Relaxed surfaces of Fe2V7Mn6 (P4/mmm)

Miller indices refer to the conventional cell with roughly a = 3.0 Å, c = 44.3 Å. A slab's termination, or an adsorbate's site, needn't be the most stable one. Unless it was free, the lattice is the bulk crystal's, which may come from another functional.

A (001) slab (4 Fe, 12 Mn and 14 V atoms, net moment 10.7 μB), relaxed in r2SCAN with the first 24 atoms held:
30
Lattice="2.9668 0 0 0 2.9668 0 0 0 57.6156" pbc="T T F"
Mn 1.483 1.483 11.585
V 0 0 13.05
Mn 1.483 1.483 14.547
V 0 0 16.033
Mn 1.483 1.483 17.523
V 0 0 19.016
Mn 1.483 1.483 20.506
V 0 0 22.002
Mn 1.483 1.483 23.495
V 0 0 25.002
Mn 1.483 1.483 26.488
V 0 0 28.027
Fe 1.483 1.483 29.505
V 0 0 30.983
Mn 1.483 1.483 32.523
V 0 0 34.008
Mn 1.483 1.483 35.515
V 0 0 37.008
Mn 1.483 1.483 38.504
V 0 0 39.994
Mn 1.483 1.483 41.487
V 0 0 42.977
Mn 1.483 1.483 44.464
V 0 0 45.96
Fe 0 0 7.363
Fe 1.483 1.483 8.661
V 0 0 10.082
Mn 1.483 1.483 47.407
V 0 0 49.014
Fe 1.483 1.483 50.334
